Relaxed structures from a DFT study of (benzene)(1,3-cyclohexadiene)ruthenium adsorbed on hydroxylated monoclinic HfO2(-111), with 2.3 terminal OH and 2.3 bridging OH per nm²

They can include metastable forms and reference structures, such as a clean host or a free molecule. Learned potentials proposed many of the starting structures, and made any amorphous part.

A slab (C12H26Hf36O78Ru), relaxed in r2SCAN+rVV10 with the first 45 atoms held:
153
Lattice="11.8704 0 0 -4.9449 11.0328 0 0 0 32" pbc="T T F"
H 5.751 0.775 5.004
H 0.148 4.439 5
H 6.411 8.122 5.001
O 6.536 0.742 5.556
O 0.933 4.409 5.553
O 7.196 8.091 5.554
H 7.313 2.317 5.789
H 1.708 5.995 5.787
H -3.897 9.674 5.787
O 7.827 3.063 6.194
O 2.221 6.74 6.193
O -3.384 10.418 6.194
O 10.59 0.437 6.717
O 4.985 4.115 6.717
O -0.62 7.793 6.717
O 4.18 0.523 6.891
O -1.425 4.201 6.891
O 4.84 7.878 6.891
O 1.743 1.992 7.309
Hf 9.5 2.307 7.263
O 8.008 5.67 7.308
Hf 3.895 5.984 7.263
O 2.403 9.348 7.307
Hf -1.71 9.662 7.263
Hf 6.26 0.164 7.485
O 8.253 0.694 7.528
Hf 3.756 2.563 7.468
Hf 0.655 3.841 7.484
O 2.648 4.372 7.528
Hf -1.849 6.241 7.467
Hf 6.92 7.519 7.484
O -2.957 8.05 7.527
Hf 4.416 9.918 7.467
Hf 0.508 0.409 7.787
Hf 6.774 4.087 7.787
Hf 1.168 7.764 7.787
O 5.817 2.115 8.188
O 0.213 5.793 8.187
O 6.478 9.47 8.187
O -0.555 2.245 8.378
O 5.71 5.923 8.378
O 0.104 9.6 8.378
O 8.502 3.201 8.729
O 2.897 6.879 8.728
O -2.708 10.556 8.728
O 3.697 2.765 9.435
O -1.906 6.442 9.435
O 4.359 10.118 9.433
O 6.613 0.147 9.786
O 1.009 3.826 9.79
O 7.273 7.503 9.789
O 0.205 0.298 9.937
O 6.471 3.98 9.941
O 0.867 7.654 9.938
Hf 5.491 1.977 10.295
Hf -0.113 5.655 10.296
Hf 6.153 9.33 10.294
Hf -0.268 2.275 10.546
Hf 0.392 9.63 10.543
O 4.225 0.412 10.619
O -1.378 4.091 10.622
Hf 5.996 5.957 10.566
O 4.886 7.768 10.617
O 9.625 1.682 10.673
O 4.021 5.357 10.683
O -1.586 9.037 10.673
Hf 8.511 3.497 10.751
Hf 2.912 7.171 10.753
Hf -2.7 10.848 10.751
Hf 8.362 0.12 10.98
Hf 2.755 3.793 10.987
Hf -2.85 7.476 10.986
O 1.769 1.788 11.355
O 8.036 5.474 11.357
O 2.433 9.146 11.353
O 7.236 1.954 11.502
O 1.636 5.632 11.506
O -3.976 9.305 11.506
O 4.548 3.001 11.845
O -1.05 6.69 11.843
O 5.215 10.362 11.842
O -0.283 2.52 12.578
O 5.984 6.223 12.601
O 0.38 9.885 12.573
O 8.806 3.521 12.918
O 3.209 7.207 12.942
O -2.409 10.873 12.924
O 2.409 3.643 13.08
O -3.171 7.34 13.083
O 3.085 11.022 13.071
Hf 1.472 1.676 13.511
Hf 7.736 5.359 13.507
Hf 2.135 9.037 13.501
O 5.601 1.383 13.745
O -0.006 5.066 13.722
Hf 7.59 1.927 13.799
Hf 4.492 3.204 13.808
Hf 1.994 5.599 13.794
Hf -1.105 6.886 13.806
O 6.253 8.748 13.772
Hf -3.62 9.277 13.815
Hf 5.156 10.575 13.802
O 0.244 0.093 14.012
Hf -1.257 3.47 14.031
O 6.512 3.766 14.012
O 0.907 7.451 14.015
Hf -0.6 10.818 14.032
Hf 5.006 7.15 14.106
O 9.661 1.57 14.413
O 4.058 5.205 14.352
O -1.538 8.921 14.415
O 3.263 1.655 14.575
O -2.332 5.339 14.569
O 3.917 9.052 14.558
O 0.419 2.717 15.101
O 6.742 6.388 15.084
O 1.086 10.073 15.093
H 0.932 3.467 15.499
H 7.238 7.132 15.516
H 1.61 10.838 15.461
O 7.317 1.308 15.733
O 1.676 5.062 15.734
O -3.885 8.699 15.747
H 3.686 6.926 16.132
H 8.134 1.257 16.238
H 2.441 5.058 16.318
H -3.091 8.662 16.286
H 1.039 8.181 16.718
H 5.606 5.178 16.761
H 5.103 8.967 16.759
C 4.311 6.892 17.033
H 4.007 4.798 17.378
C 4.825 5.524 17.445
C 4.992 8.105 17.404
H 1.826 10.346 17.641
C 1.301 8.249 17.766
H 0.872 6.16 18.182
C 1.762 9.48 18.287
C 1.206 7.099 18.604
Ru 3.293 7.871 18.652
C 5.409 8.126 18.765
H 6.412 5.374 18.923
C 5.335 5.584 18.891
H 5.849 9.014 19.204
H 4.853 4.815 19.498
C 5.063 6.947 19.496
C 2.197 9.554 19.631
C 1.619 7.178 19.945
H 2.595 10.48 20.025
C 2.144 8.401 20.452
H 1.599 6.297 20.574
H 5.186 7.001 20.576
H 2.522 8.444 21.465

A slab (C12H26Hf36O78Ru), relaxed in r2SCAN+rVV10 with the first 45 atoms held:
153
Lattice="11.8704 0 0 -4.9449 11.0328 0 0 0 32" pbc="T T F"
H 5.751 0.775 5.004
H 0.148 4.439 5
H 6.411 8.122 5.001
O 6.536 0.742 5.556
O 0.933 4.409 5.553
O 7.196 8.091 5.554
H 7.313 2.317 5.789
H 1.708 5.995 5.787
H -3.897 9.674 5.787
O 7.827 3.063 6.194
O 2.221 6.74 6.193
O -3.384 10.418 6.194
O 10.59 0.437 6.717
O 4.985 4.115 6.717
O -0.62 7.793 6.717
O 4.18 0.523 6.891
O -1.425 4.201 6.891
O 4.84 7.878 6.891
O 1.743 1.992 7.309
Hf 9.5 2.307 7.263
O 8.008 5.67 7.308
Hf 3.895 5.984 7.263
O 2.403 9.348 7.307
Hf -1.71 9.662 7.263
Hf 6.26 0.164 7.485
O 8.253 0.694 7.528
Hf 3.756 2.563 7.468
Hf 0.655 3.841 7.484
O 2.648 4.372 7.528
Hf -1.849 6.241 7.467
Hf 6.92 7.519 7.484
O -2.957 8.05 7.527
Hf 4.416 9.918 7.467
Hf 0.508 0.409 7.787
Hf 6.774 4.087 7.787
Hf 1.168 7.764 7.787
O 5.817 2.115 8.188
O 0.213 5.793 8.187
O 6.478 9.47 8.187
O -0.555 2.245 8.378
O 5.71 5.923 8.378
O 0.104 9.6 8.378
O 8.502 3.201 8.729
O 2.897 6.879 8.728
O -2.708 10.556 8.728
O 3.698 2.763 9.434
O -1.908 6.444 9.434
O 4.359 10.12 9.435
O 6.613 0.147 9.789
O 1.007 3.825 9.786
O 7.274 7.503 9.789
O 0.206 0.298 9.938
O 6.471 3.976 9.938
O 0.865 7.658 9.94
Hf 5.493 1.975 10.295
Hf -0.115 5.655 10.295
Hf 6.152 9.333 10.296
Hf -0.269 2.275 10.543
Hf 5.998 5.953 10.546
O 4.225 0.413 10.617
O -1.381 4.09 10.618
O 4.887 7.769 10.623
Hf 0.39 9.635 10.565
O 9.625 1.68 10.675
O 4.02 5.361 10.672
O -1.584 9.035 10.683
Hf 8.51 3.492 10.753
Hf 2.905 7.176 10.75
Hf -2.694 10.848 10.753
Hf 8.36 0.119 10.988
Hf 2.756 3.8 10.978
Hf -2.849 7.47 10.986
O 1.772 1.79 11.353
O 8.036 5.467 11.356
O 2.428 9.151 11.358
O 7.234 1.949 11.509
O 1.63 5.634 11.497
O -3.97 9.308 11.508
O 4.556 3.009 11.841
O -1.057 6.68 11.845
O 5.213 10.363 11.846
O -0.28 2.533 12.572
O 5.984 6.199 12.578
O 0.376 9.902 12.601
O 8.803 3.517 12.924
O 3.2 7.197 12.918
O -2.396 10.879 12.94
O 2.421 3.673 13.064
O -3.188 7.326 13.081
O 3.092 11.014 13.086
Hf 1.472 1.683 13.497
Hf 7.738 5.353 13.513
Hf 2.127 9.033 13.509
O -0.008 5.061 13.742
O 6.26 8.743 13.733
O 5.597 1.39 13.778
Hf 7.592 1.919 13.821
Hf 4.499 3.225 13.8
Hf 1.984 5.603 13.8
Hf -1.112 6.884 13.809
Hf -3.609 9.276 13.795
Hf 5.156 10.559 13.808
O 0.247 0.093 14.009
Hf -1.26 3.464 14.031
O 6.515 3.768 14.015
Hf 5.007 7.144 14.032
O 0.903 7.441 14.002
Hf -0.601 10.831 14.101
O 9.673 1.565 14.413
O 4.056 5.248 14.413
O -1.543 8.894 14.386
O 3.258 1.711 14.53
O -2.342 5.335 14.577
O 3.93 9.012 14.57
O 0.421 2.71 15.099
O 6.683 6.388 15.101
O 1.121 10.04 15.095
H 0.943 3.468 15.482
H 7.205 7.134 15.495
H 1.635 10.78 15.512
O 7.328 1.32 15.75
O 1.702 4.987 15.73
O 7.957 8.693 15.724
H -1.928 10.759 16.137
H 8.122 1.278 16.29
H 2.502 4.944 16.26
H -3.164 8.714 16.326
H 11.559 0.48 16.354
H 4.621 0.434 16.581
C 3.656 0.064 16.975
H 2.679 2.031 17.003
C 11.466 0.429 17.432
H -1.333 8.975 17.438
H 6.588 9.307 17.526
C 2.909 1.19 17.652
H -0.317 2.584 17.653
C -1.079 9.921 17.927
C 6.522 10.222 18.099
C -0.394 1.64 18.178
H -0.019 9.837 18.198
Ru 1.308 0.405 18.845
C 3.134 1.481 19.039
C -1.929 10.13 19.171
H 3.152 2.489 19.44
C 6.536 10.197 19.525
C -0.414 1.608 19.594
H -2.085 9.24 19.776
C 3.161 0.334 19.882
H 6.598 9.247 20.041
H -0.393 2.533 20.156
C 11.439 0.364 20.27
H 3.205 0.419 20.962
H 11.454 0.331 21.352

A slab (C12H26Hf36O78Ru), relaxed in r2SCAN+rVV10 with the first 45 atoms held:
153
Lattice="11.8704 0 0 -4.9449 11.0328 0 0 0 32" pbc="T T F"
H 5.751 0.775 5.004
H 0.148 4.439 5
H 6.411 8.122 5.001
O 6.536 0.742 5.556
O 0.933 4.409 5.553
O 7.196 8.091 5.554
H 7.313 2.317 5.789
H 1.708 5.995 5.787
H -3.897 9.674 5.787
O 7.827 3.063 6.194
O 2.221 6.74 6.193
O -3.384 10.418 6.194
O 10.59 0.437 6.717
O 4.985 4.115 6.717
O -0.62 7.793 6.717
O 4.18 0.523 6.891
O -1.425 4.201 6.891
O 4.84 7.878 6.891
O 1.743 1.992 7.309
Hf 9.5 2.307 7.263
O 8.008 5.67 7.308
Hf 3.895 5.984 7.263
O 2.403 9.348 7.307
Hf -1.71 9.662 7.263
Hf 6.26 0.164 7.485
O 8.253 0.694 7.528
Hf 3.756 2.563 7.468
Hf 0.655 3.841 7.484
O 2.648 4.372 7.528
Hf -1.849 6.241 7.467
Hf 6.92 7.519 7.484
O -2.957 8.05 7.527
Hf 4.416 9.918 7.467
Hf 0.508 0.409 7.787
Hf 6.774 4.087 7.787
Hf 1.168 7.764 7.787
O 5.817 2.115 8.188
O 0.213 5.793 8.187
O 6.478 9.47 8.187
O -0.555 2.245 8.378
O 5.71 5.923 8.378
O 0.104 9.6 8.378
O 8.502 3.201 8.729
O 2.897 6.879 8.728
O -2.708 10.556 8.728
O 3.699 2.771 9.439
O -1.905 6.442 9.434
O 4.358 10.123 9.434
O 6.61 0.152 9.787
O 1.012 3.825 9.793
O 7.273 7.502 9.784
O 0.205 0.299 9.939
O 6.47 3.977 9.94
O 0.866 7.653 9.939
Hf 5.485 1.981 10.305
Hf -0.111 5.653 10.298
Hf 6.15 9.332 10.295
Hf -0.266 2.277 10.546
Hf 5.998 5.953 10.543
Hf 0.391 9.633 10.545
O 4.223 0.412 10.62
O -1.379 4.091 10.619
O 4.883 7.769 10.616
O 9.626 1.682 10.675
O 4.022 5.36 10.685
O -1.586 9.034 10.673
Hf 8.512 3.493 10.752
Hf 2.905 7.174 10.751
Hf -2.7 10.847 10.752
Hf 8.359 0.12 10.984
Hf 2.763 3.792 11.003
Hf -2.849 7.472 10.984
O 2.427 9.155 11.35
O 1.77 1.79 11.36
O 8.041 5.47 11.354
O 7.236 1.952 11.508
O 1.635 5.627 11.511
O -3.978 9.301 11.503
O -1.051 6.687 11.847
O 5.209 10.364 11.847
O 4.547 2.996 11.866
O -0.284 2.529 12.578
O 6.004 6.229 12.568
O 0.376 9.884 12.579
O 8.805 3.525 12.924
O 3.186 7.226 12.917
O -2.414 10.86 12.914
O 2.419 3.648 13.105
O -3.176 7.336 13.084
O 3.082 11.015 13.084
Hf 1.467 1.672 13.51
Hf 7.738 5.358 13.508
Hf 2.128 9.042 13.508
O -0.012 5.068 13.735
O 6.255 8.754 13.74
O 5.597 1.386 13.761
Hf 7.59 1.928 13.806
Hf 1.989 5.607 13.807
Hf -1.109 6.887 13.81
Hf -3.624 9.279 13.802
Hf 5.152 10.57 13.81
Hf 4.49 3.198 13.852
O 0.239 0.092 14.014
Hf -1.257 3.468 14.036
O 6.51 3.775 14.008
Hf 5.004 7.149 14.019
O 0.902 7.452 14.018
Hf -0.607 10.813 14.041
O 4.061 5.274 14.332
O 9.663 1.569 14.408
O -1.554 8.919 14.422
O 3.248 1.621 14.559
O -2.342 5.343 14.578
O 3.923 9.025 14.577
O 0.42 2.715 15.104
O 6.686 6.401 15.089
O 1.075 10.062 15.106
H 0.935 3.467 15.498
H 7.204 7.154 15.484
H 1.592 10.81 15.505
O 7.318 1.33 15.737
O 1.703 5.035 15.735
O 7.952 8.688 15.74
H 4.081 3.821 16.023
H 8.111 1.29 16.277
H -3.116 8.643 16.267
H 5.278 2.505 16.371
H 2.416 5.055 16.387
H 3.105 7.372 16.46
C 4.627 3.279 16.81
H 6.179 4.836 16.86
H 2.61 2.618 17.258
H 5.418 7.939 17.303
C 5.46 4.334 17.501
C 3.343 7.294 17.514
C 3.583 2.683 17.752
H 3.857 1.657 18.031
H 1.391 6.539 18.032
C 4.637 7.642 17.995
C 2.355 6.852 18.412
Ru 4.18 5.594 18.731
C 5.791 4.208 18.885
C 3.496 3.545 19
H 6.742 4.524 19.3
C 4.913 7.61 19.38
H 2.6 3.401 19.6
C 4.709 3.803 19.719
H 5.897 7.879 19.74
C 2.647 6.768 19.8
C 3.921 7.159 20.283
H 1.903 6.383 20.485
H 4.799 3.78 20.8
H 4.142 7.088 21.341

A slab (C12H26Hf36O78Ru), relaxed in r2SCAN+rVV10 with the first 45 atoms held:
153
Lattice="11.8704 0 0 -4.9449 11.0328 0 0 0 32" pbc="T T F"
H 5.751 0.775 5.004
H 0.148 4.439 5
H 6.411 8.122 5.001
O 6.536 0.742 5.556
O 0.933 4.409 5.553
O 7.196 8.091 5.554
H 7.313 2.317 5.789
H 1.708 5.995 5.787
H -3.897 9.674 5.787
O 7.827 3.063 6.194
O 2.221 6.74 6.193
O -3.384 10.418 6.194
O 10.59 0.437 6.717
O 4.985 4.115 6.717
O -0.62 7.793 6.717
O 4.18 0.523 6.891
O -1.425 4.201 6.891
O 4.84 7.878 6.891
O 1.743 1.992 7.309
Hf 9.5 2.307 7.263
O 8.008 5.67 7.308
Hf 3.895 5.984 7.263
O 2.403 9.348 7.307
Hf -1.71 9.662 7.263
Hf 6.26 0.164 7.485
O 8.253 0.694 7.528
Hf 3.756 2.563 7.468
Hf 0.655 3.841 7.484
O 2.648 4.372 7.528
Hf -1.849 6.241 7.467
Hf 6.92 7.519 7.484
O -2.957 8.05 7.527
Hf 4.416 9.918 7.467
Hf 0.508 0.409 7.787
Hf 6.774 4.087 7.787
Hf 1.168 7.764 7.787
O 5.817 2.115 8.188
O 0.213 5.793 8.187
O 6.478 9.47 8.187
O -0.555 2.245 8.378
O 5.71 5.923 8.378
O 0.104 9.6 8.378
O 8.502 3.201 8.729
O 2.897 6.879 8.728
O -2.708 10.556 8.728
O 3.697 2.766 9.434
O -1.905 6.45 9.44
O 4.359 10.119 9.434
O 6.612 0.146 9.783
O 1.005 3.83 9.789
O 7.277 7.502 9.793
O 0.205 0.297 9.938
O 6.47 3.977 9.938
O 0.865 7.653 9.941
Hf 5.489 1.976 10.295
Hf -0.122 5.661 10.309
Hf 6.154 9.33 10.297
Hf -0.268 2.277 10.542
Hf 5.998 5.955 10.545
Hf 0.392 9.631 10.547
O 4.224 0.412 10.616
O -1.383 4.091 10.62
O 4.885 7.768 10.616
O 9.625 1.68 10.673
O 4.018 5.359 10.675
O -1.583 9.035 10.684
Hf 8.509 3.492 10.752
Hf 2.906 7.172 10.75
Hf -2.699 10.85 10.751
Hf 8.361 0.117 10.982
Hf 2.753 3.795 10.984
Hf -2.841 7.469 11.005
O 1.769 1.795 11.351
O 8.034 5.469 11.359
O 2.431 9.149 11.353
O 7.232 1.945 11.5
O 1.63 5.628 11.512
O -3.97 9.304 11.507
O 4.549 3.007 11.847
O 5.209 10.363 11.844
O -1.057 6.675 11.879
O -0.276 2.538 12.572
O 5.979 6.208 12.575
O 0.386 9.899 12.576
O 8.792 3.505 12.91
O 3.2 7.205 12.919
O -2.411 10.892 12.919
O 2.422 3.657 13.083
O -3.186 7.33 13.106
O 3.086 11.013 13.081
Hf 1.47 1.682 13.51
Hf 7.727 5.35 13.506
Hf 2.131 9.037 13.505
O 5.592 1.394 13.742
O 6.248 8.746 13.727
Hf 7.585 1.923 13.8
Hf 4.49 3.211 13.811
O -0.009 5.069 13.779
Hf 1.986 5.605 13.795
Hf -3.622 9.288 13.803
Hf 5.152 10.563 13.807
Hf -1.124 6.888 13.871
O 0.236 0.098 13.995
Hf -1.266 3.457 14.027
O 6.503 3.769 14.013
Hf 5.006 7.146 14.036
O 0.908 7.453 14.007
Hf -0.604 10.824 14.035
O 9.66 1.565 14.41
O 4.057 5.246 14.402
O -1.553 8.94 14.382
O 3.26 1.667 14.577
O -2.363 5.296 14.554
O 3.919 9.018 14.579
O 0.41 2.705 15.102
O 6.685 6.395 15.102
O 1.084 10.077 15.098
H 0.932 3.449 15.501
H 7.197 7.155 15.489
H 1.6 10.835 15.488
O 7.305 1.331 15.733
O 1.723 5.005 15.73
O 7.941 8.723 15.723
H -0.227 5.963 16.229
H 8.105 1.28 16.264
H 2.517 4.967 16.27
H -3.168 8.661 16.309
H 0.853 8.151 16.715
C -0.778 6.724 16.778
C -0.12 7.934 17.131
H 9.337 5.495 17.154
C -2.041 6.43 17.381
C -0.72 8.848 18.025
C -2.648 7.34 18.275
H -0.192 9.752 18.3
H 0.688 3.696 18.558
H 2.469 5.145 18.6
C -1.957 8.524 18.645
H 8.269 7.098 18.726
Ru -0.581 6.816 18.975
H -2.396 9.203 19.365
C 0.777 4.163 19.543
C 1.931 5.172 19.552
H 2.118 7.372 19.586
H -1.416 4.236 19.757
C 1.404 6.575 19.782
C -0.53 4.857 19.87
H 0.957 3.348 20.257
H 2.667 4.92 20.327
C 0.461 6.816 20.833
C -0.596 5.864 20.886
H 0.473 7.691 21.472
H -1.434 5.982 21.563
